Relaxed surfaces of HfSc3H8 (R-3m)

Miller indices refer to the conventional cell with roughly a = 3.4 Å, c = 32.8 Å. A slab's termination, or an adsorbate's site, needn't be the most stable one. Unless it was free, the lattice is the bulk crystal's, which may come from another functional.

A (0001) slab (8 H, 1 Hf and 3 Sc atoms), relaxed in r2SCAN with the first 6 atoms held:
12
Lattice="3.3438 0 0 -1.6719 2.8958 0 0 0 24.6327" pbc="T T F"
H 0 1.931 10.273
Hf 1.672 0.965 10.937
H 0 0 11.601
H 1.672 0.965 12.956
Sc 0 0 13.713
H 0 1.931 14.374
H 0 0 7.355
Sc 0 1.931 8.235
H 1.672 0.965 8.877
H 0 0 15.772
Sc 0 1.931 16.348
H 1.672 0.965 17.267

A (10-14) slab (32 H, 4 Hf and 12 Sc atoms), relaxed in r2SCAN:
48
Lattice="3.3438 0 0 0 11.6573 0 0 0 24.5789" pbc="T T F"
H 0 3.869 7.334
H 1.672 6.817 7.348
H 1.672 0.897 7.378
H 0 9.858 7.398
Sc 0 1.928 8.237
Sc 1.672 4.858 8.249
Sc 0 7.794 8.242
Hf 1.672 10.73 8.288
H 1.672 2.904 8.815
H 0 5.849 8.812
H 1.672 8.801 8.819
H 0 0.005 8.9
H 0 1.903 10.243
H 1.672 4.866 10.225
H 0 7.785 10.23
H 1.672 10.696 10.251
Sc 1.672 2.963 10.903
Sc 0 5.832 10.916
Hf 0 0.004 10.964
Sc 1.672 8.696 10.961
H 1.672 0.969 11.599
H 0 3.893 11.6
H 1.672 6.797 11.62
H 0 9.746 11.611
H 1.672 2.87 12.968
H 0 5.82 12.959
H 1.672 8.724 12.979
H 0 11.647 12.98
Hf 1.672 0.955 13.614
Sc 0 3.92 13.618
Sc 1.672 6.784 13.663
Sc 0 9.654 13.676
H 0 1.92 14.328
H 1.672 4.832 14.349
H 1.672 10.713 14.336
H 0 7.751 14.353
H 1.672 0.955 15.679
H 0 3.816 15.76
H 1.672 6.767 15.767
H 0 9.713 15.764
Hf 0 1.887 16.291
Sc 1.672 4.823 16.337
Sc 0 7.758 16.33
Sc 1.672 10.689 16.342
H 0 0.062 17.201
H 1.672 2.758 17.181
H 0 5.799 17.23
H 1.672 8.748 17.245

A (10-17) slab (40 H, 5 Hf and 15 Sc atoms), relaxed in r2SCAN with the first 24 atoms held:
60
Lattice="3.3438 0 0 -1.6719 12.9089 0 0 0 27.6187" pbc="T T F"
H 1.672 10.785 11.505
Hf 1.672 6.846 11.659
H 1.672 2.907 11.814
H 0 7.917 12.134
Sc 0 3.975 12.29
H 0 0.051 12.435
H 1.672 5.125 12.716
Sc 1.672 1.149 12.893
H 0 10.082 13.07
H 0 2.248 13.351
Sc 1.672 11.232 13.496
H 1.672 7.291 13.652
H 0 12.301 13.973
Hf 0 8.362 14.127
H 0 4.422 14.281
H 1.672 9.433 14.602
Sc 1.672 5.491 14.758
H 1.672 1.567 14.902
H 0 6.641 15.184
Sc 0 2.665 15.361
H 1.672 11.598 15.537
H 1.672 3.763 15.819
Sc 0 12.748 15.964
H 0 8.806 16.119
H 1.672 9.761 7.315
H 0 6.931 7.971
Sc 0 10.831 8.089
H 1.672 12.027 8.241
H 1.672 4.312 8.568
Sc 1.672 8.1 8.62
H 0 9.138 9.032
H 0 1.473 9.226
Hf 0 5.35 9.254
H 1.672 6.379 9.661
Sc 1.672 2.512 9.854
H 0 11.464 9.937
H 0 3.613 10.214
Sc 1.672 12.56 10.36
H 1.672 8.542 10.589
H 1.672 0.732 10.818
Sc 0 9.714 11.05
H 0 5.76 11.176
H 0 0.902 16.452
Hf 1.672 9.879 16.54
H 1.672 5.938 16.801
H 0 10.977 17.06
Sc 0 6.966 17.294
H 0 3.065 17.398
H 1.672 8.154 17.657
Sc 1.672 4.158 17.76
H 1.672 0.241 18.039
Sc 0 1.324 18.398
H 0 5.196 18.422
H 1.672 10.403 18.525
Hf 0 11.404 18.99
H 1.672 2.457 19.075
H 0 7.559 19.368
Sc 1.672 8.742 19.532
H 1.672 12.455 19.666
H 0 9.828 20.274
